Relaxed surfaces of ZrW2O8 (P213)

Miller indices refer to the conventional cell with roughly a = 9.2 Å. A slab's termination, or an adsorbate's site, needn't be the most stable one. Unless it was free, the lattice is the bulk crystal's, which may come from another functional.

A (210) slab (160 O, 40 W and 20 Zr atoms), relaxed in r2SCAN with the first 88 atoms held:
220
Lattice="9.2095 0 0 0 20.5931 0 0 0 37.9389" pbc="T T F"
O 9.062 4.053 15.049
W 7.825 0.619 15.053
O 4.936 17.821 15.141
O 7.401 9.886 15.18
O 6.336 12.615 15.296
W 5.989 5.976 15.47
O 7.427 19.541 15.548
O 2.873 1.436 15.737
O 4.273 6.426 15.69
Zr 2.317 7.201 15.9
O 6.991 7.32 15.918
O 1.689 12.969 15.945
Zr 6.892 17.524 15.887
W 5.446 14.039 15.98
O 2.219 17.467 15.993
O 0.407 7.939 16.067
O 6.414 15.553 16.217
O 7.521 1.743 16.41
O 6.387 4.577 16.51
W 8.368 9.168 16.534
O 8.803 17.214 16.577
O 4.752 20.395 16.844
O 0.148 10.494 16.976
O 4.198 13.676 17.243
W 3.763 1.129 17.286
O 1.783 5.719 17.311
O 2.916 8.554 17.411
O 1.809 15.336 17.603
O 5.012 2.357 17.754
O 6.823 13.423 17.828
W 0.841 16.851 17.841
O 2.386 2.977 17.902
Zr 6.922 3.096 17.92
Zr 2.288 13.366 17.933
O 6.293 17.921 17.876
O 8.878 3.87 18.13
O 7.478 8.861 18.083
O 2.822 11.348 18.272
W 1.384 4.321 18.35
O 1.731 18.274 18.525
O 2.796 0.41 18.641
O 0.332 13.069 18.679
O 4.457 6.244 18.772
W 3.22 9.677 18.767
W 7.825 12.975 19.171
O 9.062 16.409 19.167
O 7.401 1.649 19.298
O 4.936 9.583 19.26
O 6.336 4.378 19.414
W 5.989 18.332 19.589
O 7.427 11.304 19.667
O 4.273 18.782 19.809
O 2.873 13.792 19.856
Zr 6.892 9.287 20.006
Zr 2.317 19.557 20.019
O 6.991 19.676 20.037
O 1.689 4.732 20.063
W 5.446 5.802 20.098
O 2.219 9.229 20.111
O 0.407 20.295 20.185
O 6.414 7.316 20.336
O 7.521 14.099 20.528
O 6.387 16.933 20.628
W 8.368 0.93 20.653
O 8.803 8.977 20.696
O 4.752 12.158 20.963
O 0.148 2.257 21.095
O 4.198 5.438 21.362
W 3.763 13.485 21.405
O 1.783 18.075 21.429
O 2.916 0.316 21.529
O 1.809 7.099 21.722
O 6.823 5.186 21.946
O 5.012 14.713 21.872
W 0.841 8.614 21.959
O 6.293 9.683 21.994
O 2.386 15.333 22.021
Zr 6.922 15.451 22.039
Zr 2.288 5.128 22.052
O 7.478 0.624 22.202
O 8.878 16.226 22.249
O 2.822 3.111 22.391
W 1.384 16.676 22.469
O 1.731 10.037 22.643
O 0.332 4.832 22.798
O 2.796 12.766 22.759
W 3.22 1.44 22.886
O 4.457 18.6 22.89
O 3.719 17.186 7.673
O 0.409 12.906 7.974
O 2.611 11.161 8.842
O 1.861 1.246 9.087
O 2.888 5.114 9.146
O 5.535 18.979 9.131
W 1.396 12.503 9.3
W 4.204 17.546 9.26
O 6.462 13.656 9.732
O 5.37 16.333 9.68
O 2.907 19.313 9.707
O 9.135 19.88 9.659
O 6.471 9.262 9.751
O 2.909 7.827 9.892
O 0.104 8.779 10.024
Zr 1.956 9.593 9.963
Zr 7.163 19.463 10.04
W 1.629 20.486 10.083
O 1.923 13.977 10.205
O 0.541 11.369 10.377
O 2.877 16.827 10.413
O 4.54 1.894 10.451
W 3.331 6.088 10.463
O 5.101 5.636 10.83
W 7.691 8.848 10.863
O 7.368 17.918 11.154
O 6.545 0.274 11.278
W 6.097 14.197 11.307
O 7.42 7.144 11.399
O 4.332 14.539 11.592
O 2.705 9.954 11.722
Zr 2.486 15.383 11.667
O 1.762 0.462 11.818
W 5.489 1.677 11.839
O 2.312 5.586 11.787
O 6.398 3.253 11.91
Zr 6.781 5.262 11.871
O 7.194 15.475 11.858
O 0.525 15.977 12.065
O 7.63 9.957 12.262
O 8.765 4.865 12.417
O 4.494 8.057 12.425
O 6.491 12.764 12.384
W 8.429 17.135 12.473
O 0.162 18.545 12.795
O 4.217 1.408 13.094
W 3.729 9.418 13.161
O 1.905 13.827 13.162
O 2.957 16.771 13.297
O 1.79 3.023 13.397
O 5.121 10.451 13.594
O 6.813 1.129 13.734
W 0.81 4.509 13.696
O 6.211 5.569 13.729
Zr 2.285 0.99 13.753
Zr 6.992 11.382 13.765
O 8.975 12.023 13.934
O 2.544 11.155 13.956
O 7.6 16.95 14.067
O 2.838 19.597 14.137
W 1.472 12.505 14.239
O 1.717 5.91 14.408
O 0.325 0.726 14.53
O 2.886 8.614 14.537
W 3.218 17.906 14.637
O 4.448 14.482 14.665
W 7.823 4.747 23.302
O 9.053 8.171 23.274
O 4.93 1.333 23.409
O 7.49 14.039 23.402
O 6.321 16.743 23.531
W 6.077 10.148 23.7
O 7.443 3.056 23.802
O 2.995 5.703 23.872
O 4.37 10.63 24.005
O 7.149 11.497 23.983
O 2.208 0.93 24.205
Zr 6.889 1.069 24.186
Zr 2.387 11.271 24.174
O 1.606 17.083 24.21
W 5.414 18.144 24.243
O 0.516 12.201 24.345
O 6.395 19.629 24.542
O 7.562 5.882 24.642
O 8.821 0.651 24.844
O 6.51 8.826 24.777
W 8.334 13.234 24.778
O 4.767 4.107 25.144
W 3.824 5.518 25.466
O 9.099 14.596 25.514
O 4.16 17.788 25.522
O 1.886 9.888 25.555
O 3.025 12.696 25.677
O 5.13 6.675 25.874
O 1.794 19.4 26.029
W 0.884 0.382 26.1
O 6.367 1.597 26.121
O 2.589 7.177 26.081
Zr 2.176 17.39 26.068
O 7.309 12.698 26.217
O 6.917 17.067 26.152
Zr 7.091 7.269 26.272
O 8.937 8.113 26.347
O 2.815 15.508 26.54
W 1.493 8.455 26.632
O 1.94 1.785 26.661
O 2.764 4.734 26.785
W 3.087 13.805 27.076
O 0.496 17.017 27.109
O 9.144 0.165 27.487
O 7.482 5.826 27.526
W 7.936 16.564 27.476
O 5.145 11.283 27.562
O 6.528 8.675 27.734
W 6.234 2.166 27.856
Zr 2.559 3.189 27.899
O 4.709 13.873 27.915
Zr 6.561 13.059 27.976
O 7.513 14.825 28.046
O 7.511 3.339 28.232
O 1.857 8.996 28.207
O 1.866 13.39 28.188
O 4.53 2.773 28.28
O 0.765 6.319 28.259
W 6.001 10.15 28.639
W 8.809 5.106 28.679
O 0.93 3.673 28.808
O 7.493 17.539 28.793
O 6.465 0.813 28.852
O 7.215 11.492 29.097
O 5.014 9.746 29.964
O 8.323 5.466 30.266
